Relaxed point defects in Cu2CdGeTe3Se (Cm)

Each is one defect in a periodic cell, named by the atoms that it adds and removes. Nearby atoms may have rearranged, and its site needn't be the most stable one. Unless it was free, the lattice is the bulk crystal's, which may come from another functional.

V in place of one Cu atom (Cd6Cu11Ge6Se6Te18V, atomic moments summing to 3.1 μB), relaxed in r2SCAN+rVV10:
48
Lattice="-4.2197 -8.5692 5.8391 4.2197 -8.5692 -5.8391 8.6083 -4.2846 5.8458" pbc="T T T"
Se 4.207 -8.741 -4.407
Ge 2.172 -8.625 -2.961
Te 6.398 -10.826 -1.359
Te 2.113 -10.66 -1.303
Te 2.124 -6.55 -1.343
Cu 4.269 -14.847 -0.002
Cu 4.268 -10.846 0.025
Cu 8.505 -10.613 0.045
Cu 4.26 -6.305 0.017
V 0.019 -15.288 0.057
Te 0.141 -12.858 1.246
Te 8.693 -12.861 1.242
Te 4.466 -8.573 1.22
Te 0.217 -4.288 1.206
Se 4.203 -12.857 1.299
Se -0.088 -8.578 1.277
Se 8.432 -8.572 1.285
Se 4.193 -4.28 1.292
Ge 6.544 -17.089 2.778
Ge 2.291 -12.84 2.822
Cd 6.384 -12.84 2.826
Ge -1.986 -8.582 2.8
Cd 2.119 -8.565 2.791
Ge 6.541 -8.555 2.828
Cd 10.614 -8.62 2.813
Ge 2.287 -4.26 2.815
Cd 2.24 -17.107 2.876
Te -2.016 -6.455 4.35
Te -2.063 -10.617 4.435
Te 2.177 -6.297 4.437
Te 6.414 -19.13 4.459
Te 6.453 -15.1 4.483
Te 2.188 -14.847 4.495
Te 2.186 -10.814 4.473
Te 6.469 -10.574 4.48
Te 6.454 -6.529 4.481
Cu 0.043 -10.838 5.846
Cu 4.292 -6.522 5.829
Cu 8.625 -6.342 5.793
Cu 4.316 -15.118 5.862
Cu 8.575 -14.881 5.866
Cu 8.59 -10.841 5.862
Cu 4.32 -10.584 5.853
Te 0.236 -8.552 7.014
Te 4.527 -12.85 7.059
Se 4.233 -8.545 7.088
Cd 6.445 -8.467 8.549
Cd 2.183 -12.853 8.635

V in place of one Cu atom (Cd6Cu11Ge6Se6Te18V, charge -2, atomic moments summing to 1.7 μB), relaxed in r2SCAN+rVV10:
48
Lattice="-4.2197 -8.5692 5.8391 4.2197 -8.5692 -5.8391 8.6083 -4.2846 5.8458" pbc="T T T"
Se 4.544 -8.662 -4.705
Ge 2.384 -8.69 -3.015
Te 6.368 -10.794 -1.361
Te 2.08 -6.638 -1.278
Te 2.044 -10.65 -1.168
Cu 4.285 -14.841 -0.039
Cu 4.234 -6.344 0.036
Cu 4.249 -10.881 0.06
Cu 8.49 -10.634 0.058
Cu -0.041 -6.544 0.111
Te -0.111 -12.939 1.113
Te 4.437 -8.607 1.246
Se 4.169 -4.272 1.25
Te 0.189 -4.242 1.225
Se 4.253 -12.893 1.319
Te 8.716 -12.844 1.309
Se -0.091 -8.6 1.304
Se 8.384 -8.587 1.302
Ge 6.533 -17.087 2.754
Cd 10.678 -16.935 2.795
Cd 6.391 -12.859 2.827
Ge 2.187 -12.767 2.755
Cd 10.538 -8.793 2.831
Ge -1.972 -8.603 2.842
Cd 2.108 -8.603 2.845
Ge 2.285 -4.225 2.81
Cd 2.264 -17.034 2.92
Ge 6.507 -8.584 2.853
Te -1.97 -10.724 4.345
Te -2.023 -6.424 4.342
Te 6.352 -19.193 4.389
Te 2.206 -6.283 4.412
Te 6.367 -15.105 4.482
Te 2.168 -14.793 4.525
Te 6.482 -10.602 4.511
Te 6.491 -6.518 4.467
Te 2.278 -10.768 4.573
Cu 8.717 -6.369 5.682
V 8.584 -19.522 5.765
Cu 0.089 -10.804 5.844
Cu 4.331 -6.451 5.816
Cu 4.266 -15.112 5.923
Cu 8.46 -14.901 5.893
Cu 4.39 -10.531 5.964
Te 0.204 -8.516 6.998
Te 4.553 -12.837 7.084
Se 4.291 -8.462 7.122
Cd 2.153 -12.886 8.565

V in place of one Cu atom (Cd6Cu11Ge6Se6Te18V, charge -4), relaxed in r2SCAN+rVV10:
48
Lattice="-4.2197 -8.5692 5.8391 4.2197 -8.5692 -5.8391 8.6083 -4.2846 5.8458" pbc="T T T"
Se 4.481 -8.614 -4.722
Ge 2.327 -8.739 -3.034
Te 6.374 -10.733 -1.401
Te 1.963 -14.764 -1.305
Te 2.136 -6.646 -1.326
Te 2.086 -10.673 -1.139
Cu 4.307 -6.323 -0.053
Cu 0.081 -2.116 -0.108
Cu 4.167 -14.71 -0.029
Cu 4.306 -10.803 0.094
Cu 8.432 -10.688 0.094
Cu 0.019 -6.594 0.063
Te -0.263 -12.988 1.184
Se 0.028 -8.673 1.235
Se 4.233 -4.27 1.206
Se 8.324 -8.588 1.252
Te 4.433 -8.533 1.283
Te 0.152 -4.302 1.259
Te 8.603 -12.891 1.365
Se 4.269 -12.801 1.375
Ge 6.462 -17.26 2.73
Cd 2.288 -16.974 2.846
Cd 10.642 -16.875 2.766
Ge 2.153 -12.661 2.753
Ge 2.313 -4.207 2.771
Cd 6.344 -12.912 2.939
Cd 10.373 -8.76 2.894
Cd 2.105 -8.573 2.862
Ge 6.504 -8.594 2.878
Ge -1.822 -8.468 2.915
Te -2.015 -10.731 4.34
Te 2.097 -6.237 4.428
Te 6.365 -19.444 4.545
Te 6.396 -15.187 4.475
Te 2.256 -14.749 4.47
Te 6.498 -10.616 4.541
Te 6.455 -6.534 4.494
Te 2.324 -10.712 4.611
Cu 0.072 -10.809 5.787
Cu 4.242 -6.452 5.783
V 8.505 -19.461 5.866
Cu 4.33 -15.07 5.943
Cu 8.482 -14.986 5.885
Cu 4.425 -10.537 6.013
Te 0.126 -8.456 6.853
Se 4.289 -8.437 7.116
Te 4.615 -12.824 7.166
Cd 2.203 -12.968 8.528

V in place of one Cu atom (Cd6Cu11Ge6Se6Te18V, charge -3, atomic moments summing to 0.7 μB), loosely relaxed in r2SCAN+rVV10:
48
Lattice="-4.2197 -8.5692 5.8391 4.2197 -8.5692 -5.8391 8.6083 -4.2846 5.8458" pbc="T T T"
Se 4.456 -8.619 -4.741
Ge 2.337 -8.705 -3.03
Te 6.361 -10.746 -1.407
Te 2.101 -6.628 -1.304
Te 2.076 -10.635 -1.141
Cu 4.226 -14.764 0.012
Cu 4.256 -6.305 0.002
Cu 4.295 -10.824 0.089
Cu 8.432 -10.672 0.059
Cu -0.007 -6.6 0.108
Te -0.208 -12.983 1.154
Se 4.183 -4.245 1.232
Te 8.649 -12.878 1.328
Se -0.04 -8.666 1.29
Se 8.346 -8.596 1.257
Te 4.428 -8.547 1.273
Te 0.169 -4.282 1.252
Se 4.257 -12.822 1.366
Ge 6.53 -17.21 2.768
Cd 10.667 -16.918 2.819
Ge 2.157 -12.676 2.766
Ge 2.292 -4.22 2.798
Cd 2.233 -16.977 2.856
Cd 6.371 -12.877 2.882
Cd 10.422 -8.748 2.874
Cd 2.104 -8.585 2.864
Ge 6.506 -8.599 2.857
Ge -1.936 -8.52 2.864
Te -1.988 -10.701 4.352
Te 2.13 -6.261 4.432
Te 6.376 -19.385 4.518
Te 6.374 -15.143 4.468
Te 2.188 -14.759 4.487
Te 6.499 -10.603 4.532
Te 6.476 -6.542 4.467
Te -2.158 -6.321 4.503
Te 2.319 -10.716 4.617
Cu 8.697 -6.394 5.71
V 8.537 -19.46 5.839
Cu 0.088 -10.779 5.821
Cu 4.283 -6.455 5.776
Cu 4.28 -15.108 5.898
Cu 8.461 -14.959 5.876
Cu 4.425 -10.525 6.005
Te 0.17 -8.483 6.966
Te 4.558 -12.846 7.102
Se 4.322 -8.435 7.122
Cd 2.172 -12.94 8.539

V in place of one Cu atom (Cd6Cu11Ge6Se6Te18V, charge -1, atomic moments summing to 2.4 μB), relaxed in r2SCAN+rVV10:
48
Lattice="-4.2197 -8.5692 5.8391 4.2197 -8.5692 -5.8391 8.6083 -4.2846 5.8458" pbc="T T T"
Se 4.5 -8.681 -4.745
Ge 2.36 -8.68 -3.041
Te 6.372 -10.809 -1.359
Te 2.063 -6.624 -1.306
Te 2.04 -10.651 -1.217
V 0.071 -15.172 -0.009
Cu 4.276 -14.851 -0.022
Cu 4.234 -10.876 0.035
Cu 4.203 -6.311 0.021
Cu 8.492 -10.623 0.053
Te 4.454 -8.587 1.209
Te 0.195 -4.259 1.231
Se 4.209 -12.886 1.323
Te 8.689 -12.851 1.294
Te 0.109 -12.846 1.308
Se -0.111 -8.552 1.288
Se 8.4 -8.57 1.289
Se 4.197 -4.279 1.302
Cd 2.237 -17.11 2.841
Ge 6.538 -17.086 2.78
Ge 2.285 -12.864 2.829
Cd 10.558 -8.757 2.835
Ge -1.989 -8.579 2.828
Cd 2.103 -8.563 2.781
Ge 6.514 -8.555 2.838
Ge 2.279 -4.249 2.819
Cd 6.399 -12.867 2.852
Te -1.998 -6.4 4.31
Te -2.003 -10.69 4.353
Te 2.2 -6.3 4.433
Te 6.411 -19.118 4.473
Te 6.42 -15.112 4.525
Te 2.153 -14.868 4.509
Te 2.201 -10.817 4.461
Te 6.455 -10.579 4.487
Te 6.461 -6.526 4.494
Cu 8.691 -6.42 5.694
Cu 0.057 -10.846 5.838
Cu 4.275 -15.089 5.907
Cu 8.544 -10.801 5.917
Cu 4.317 -10.574 5.855
Cu 4.304 -6.491 5.858
Cu 8.514 -14.885 5.955
Te 0.242 -8.553 6.986
Te 4.512 -12.827 7.091
Se 4.239 -8.537 7.09
Cd 6.426 -8.365 8.579
Cd 2.17 -12.843 8.665

V in place of one Cu atom (Cd6Cu11Ge6Se6Te18V, charge +1, atomic moments summing to 2.5 μB), loosely relaxed in r2SCAN+rVV10:
48
Lattice="-4.2197 -8.5692 5.8391 4.2197 -8.5692 -5.8391 8.6083 -4.2846 5.8458" pbc="T T T"
Se 4.199 -8.816 -4.419
Ge 2.191 -8.586 -2.978
Te 2.137 -10.607 -1.355
Te 2.13 -6.541 -1.36
Te 6.425 -10.847 -1.333
Cu 4.257 -14.866 0.007
Cu 4.264 -10.843 0.015
Cu 8.565 -10.617 0.031
Cu 4.251 -6.313 0.024
V -0.079 -15.208 0.222
Te 8.759 -12.869 1.224
Te 0.171 -12.704 1.217
Te 4.461 -8.576 1.221
Te 0.197 -4.323 1.239
Se 4.182 -12.861 1.28
Se 8.43 -8.574 1.276
Se -0.1 -8.537 1.316
Se 4.174 -4.289 1.291
Ge 6.564 -17.059 2.77
Ge 2.301 -12.845 2.83
Cd 6.394 -12.812 2.783
Ge -2.016 -8.592 2.813
Cd 2.126 -8.567 2.808
Ge 6.539 -8.564 2.82
Cd 10.603 -8.595 2.8
Ge 2.282 -4.276 2.828
Cd 2.258 -17.138 2.894
Te 6.443 -19.122 4.394
Te -2.051 -10.622 4.445
Te 6.434 -15.07 4.453
Te 2.175 -14.856 4.49
Te 2.184 -10.828 4.473
Te 6.465 -10.579 4.47
Te -2.103 -6.521 4.455
Te 6.458 -6.538 4.465
Te 2.176 -6.302 4.463
Cu 8.568 -14.754 5.774
Cu 8.588 -10.841 5.847
Cu 4.316 -10.588 5.846
Cu 4.31 -6.543 5.835
Cu 8.627 -6.413 5.77
Cu 4.312 -15.125 5.856
Cu 0.051 -10.849 5.854
Te 4.53 -12.855 7.045
Te 0.258 -8.573 7.026
Se 4.247 -8.562 7.101
Cd 2.18 -12.882 8.601
Cd 6.436 -8.535 8.611
